Relaxed structures: Fm-3m Co(100) on I4/mcm W2B(001)

5 cells of Co(100) on 1 of W2B(001), with [031] along [010]; the film is strained by +0.1% and +0.1% in the plane and −0.1% along its normal. The learned potential PET-MAD placed the film on the substrate, for up to three pairs of terminations. DFT then relaxed up to 6 Å on each side of the interface, with the rest of the substrate held and the rest of the film rigid, and the same atoms of each slab alone.

The interface (B10Co35W20), relaxed in r2SCAN+rVV10:
65
Lattice="5.5419 0 0 0 5.5419 0 0 0 35.84" pbc="T T F"
B 2.771 2.765 6.56
W 1.791 0.972 7.325
W 4.569 1.786 7.324
W 0.974 3.752 7.321
W 3.76 4.561 7.32
B 2.771 2.768 8.454
B 0.001 5.54 8.502
W 3.719 0.955 9.658
W 0.958 1.822 9.659
W 4.584 3.719 9.656
W 1.822 4.582 9.657
B 2.772 2.769 10.914
B 0.001 5.54 10.869
W 1.828 0.943 12.047
W 4.599 1.828 12.047
W 0.943 3.714 12.047
W 3.714 4.599 12.047
B 2.771 2.771 13.168
B 0 0 13.306
W 3.685 0.967 14.419
W 0.967 1.857 14.419
W 4.575 3.684 14.419
W 1.858 4.575 14.419
B 0.001 0 15.468
B 2.771 2.771 15.753
W 1.767 0.882 16.787
W 4.661 1.766 16.788
W 0.883 3.776 16.787
W 3.776 4.66 16.787
B 2.772 2.771 17.683
Co 0.001 0 18.701
Co 3.343 1.072 18.87
Co 1.073 2.199 18.87
Co 4.47 3.342 18.87
Co 2.2 4.469 18.87
Co 1.646 0.549 20.541
Co 4.993 1.645 20.541
Co 2.772 2.771 20.549
Co 0.55 3.897 20.541
Co 3.898 4.992 20.541
Co 0.001 0 22.299
Co 3.323 1.106 22.294
Co 1.107 2.22 22.294
Co 4.436 3.322 22.294
Co 2.22 4.435 22.294
Co 1.663 0.554 24.033
Co 4.988 1.662 24.033
Co 2.772 2.771 24.033
Co 0.555 3.879 24.033
Co 3.88 4.987 24.033
Co 0.001 0 25.783
Co 3.326 1.108 25.783
Co 1.109 2.217 25.783
Co 4.434 3.325 25.783
Co 2.217 4.433 25.783
Co 1.663 0.554 27.532
Co 4.988 1.662 27.532
Co 2.772 2.771 27.532
Co 0.555 3.879 27.532
Co 3.88 4.987 27.532
Co 0.001 0 29.282
Co 3.326 1.108 29.282
Co 1.109 2.217 29.282
Co 4.434 3.325 29.282
Co 2.217 4.433 29.282

The strained slab of Fm-3m Co(100) alone (Co35), relaxed in r2SCAN+rVV10:
35
Lattice="5.5419 0 0 0 5.5419 0 0 0 24" pbc="T T F"
Co 5.54 0 6.802
Co 3.323 1.108 6.802
Co 1.107 2.217 6.802
Co 4.432 3.325 6.802
Co 2.215 4.433 6.802
Co 1.661 0.554 8.499
Co 4.986 1.662 8.499
Co 2.769 2.771 8.499
Co 0.552 3.879 8.499
Co 3.878 4.987 8.499
Co 5.54 0 10.257
Co 3.323 1.108 10.257
Co 1.107 2.217 10.257
Co 4.432 3.325 10.257
Co 2.215 4.433 10.257
Co 1.661 0.554 12
Co 4.986 1.662 12
Co 2.769 2.771 12
Co 0.552 3.879 12
Co 3.878 4.987 12
Co 5.54 0 13.75
Co 3.323 1.108 13.75
Co 1.107 2.217 13.75
Co 4.432 3.325 13.75
Co 2.215 4.433 13.75
Co 1.661 0.554 15.499
Co 4.986 1.662 15.499
Co 2.769 2.771 15.499
Co 0.552 3.879 15.499
Co 3.878 4.987 15.499
Co 5.54 0 17.249
Co 3.323 1.108 17.249
Co 1.107 2.217 17.249
Co 4.432 3.325 17.249
Co 2.215 4.433 17.249

The interface (B10Co35W20), relaxed in r2SCAN+rVV10:
65
Lattice="5.5419 0 0 0 5.5419 0 0 0 35.84" pbc="T T F"
B 0.002 0 6.598
B 2.773 2.767 6.595
W 1.821 0.953 7.316
W 4.589 1.816 7.314
W 0.956 3.723 7.315
W 3.728 4.586 7.313
B 2.773 2.768 8.523
B 0.001 5.54 8.522
W 3.722 0.947 9.673
W 0.951 1.821 9.674
W 4.593 3.721 9.671
W 1.821 4.591 9.674
B 2.772 2.769 10.895
B 0.002 5.541 10.897
W 1.84 0.944 12.05
W 4.596 1.837 12.05
W 0.947 3.701 12.05
W 3.704 4.593 12.049
B 0 5.54 13.177
B 2.771 2.769 13.289
W 3.732 0.918 14.42
W 0.92 1.807 14.42
W 4.622 3.73 14.42
W 1.809 4.62 14.42
B 2.771 2.768 15.525
B 0 5.539 15.715
W 1.859 0.996 16.79
W 4.542 1.856 16.79
W 0.998 3.679 16.79
W 3.682 4.54 16.79
Co 2.77 2.766 18.71
Co 3.862 0.555 18.828
Co 0.558 1.673 18.828
Co 4.981 3.858 18.828
Co 1.677 4.978 18.828
Co 2.224 1.119 20.525
Co 4.416 2.22 20.525
Co 1.123 3.311 20.525
Co 3.315 4.412 20.525
Co 5.54 5.536 20.498
Co 3.878 0.542 22.259
Co 0.546 1.656 22.259
Co 2.769 2.765 22.267
Co 4.992 3.874 22.259
Co 1.661 4.988 22.259
Co 2.215 1.102 24.003
Co 4.432 2.211 24.003
Co 1.107 3.319 24.003
Co 3.324 4.428 24.003
Co 5.54 5.536 24.003
Co 3.878 0.548 25.753
Co 0.553 1.657 25.753
Co 2.769 2.765 25.753
Co 4.986 3.873 25.753
Co 1.661 4.982 25.753
Co 2.215 1.102 27.502
Co 4.432 2.211 27.502
Co 1.107 3.319 27.502
Co 3.324 4.428 27.502
Co 5.54 5.536 27.502
Co 3.878 0.548 29.252
Co 0.553 1.657 29.252
Co 2.769 2.765 29.252
Co 4.986 3.873 29.252
Co 1.661 4.982 29.252

The interface (B10Co35W20), relaxed in r2SCAN+rVV10:
65
Lattice="5.5419 0 0 0 5.5419 0 0 0 35.84" pbc="T T F"
W 3.825 0.873 6.865
W 0.876 1.709 6.859
W 4.668 3.824 6.867
W 1.712 4.669 6.859
B 2.767 2.77 7.707
B 0 5.54 8.139
W 1.85 0.987 9.162
W 4.555 1.849 9.166
W 0.987 3.691 9.164
W 3.693 4.556 9.167
B 0.001 5.54 10.296
B 2.772 2.77 10.457
W 3.714 0.943 11.552
W 0.943 1.828 11.552
W 4.599 3.714 11.552
W 1.828 4.599 11.552
B 2.771 2.771 12.693
B 0 0 12.752
W 1.841 0.951 13.92
W 4.591 1.841 13.92
W 0.95 3.7 13.92
W 3.7 4.592 13.92
B 0 0 15.038
B 2.771 2.771 15.134
W 3.704 0.943 16.302
W 0.943 1.838 16.302
W 4.598 3.703 16.301
W 1.838 4.599 16.301
B 0 5.541 16.816
B 2.771 2.771 17.335
Co 2.203 1.084 18.513
Co 4.46 2.204 18.513
Co 1.082 3.341 18.512
Co 3.34 4.462 18.512
Co 0 0.003 18.668
Co 2.771 2.773 20.23
Co 3.861 0.567 20.263
Co 0.565 1.683 20.263
Co 4.977 3.864 20.262
Co 1.681 4.979 20.262
Co 0 0.002 21.987
Co 2.213 1.114 22.003
Co 4.43 2.215 22.003
Co 1.112 3.331 22.003
Co 3.329 4.432 22.003
Co 3.88 0.556 23.741
Co 0.554 1.665 23.741
Co 2.771 2.773 23.741
Co 4.988 3.882 23.741
Co 1.663 4.99 23.741
Co 0 0.002 25.491
Co 2.217 1.111 25.491
Co 4.434 2.219 25.491
Co 1.109 3.327 25.491
Co 3.325 4.436 25.491
Co 3.88 0.556 27.24
Co 0.554 1.665 27.24
Co 2.771 2.773 27.24
Co 4.988 3.882 27.24
Co 1.663 4.99 27.24
Co 0 0.002 28.99
Co 2.217 1.111 28.99
Co 4.434 2.219 28.99
Co 1.109 3.327 28.99
Co 3.325 4.436 28.99
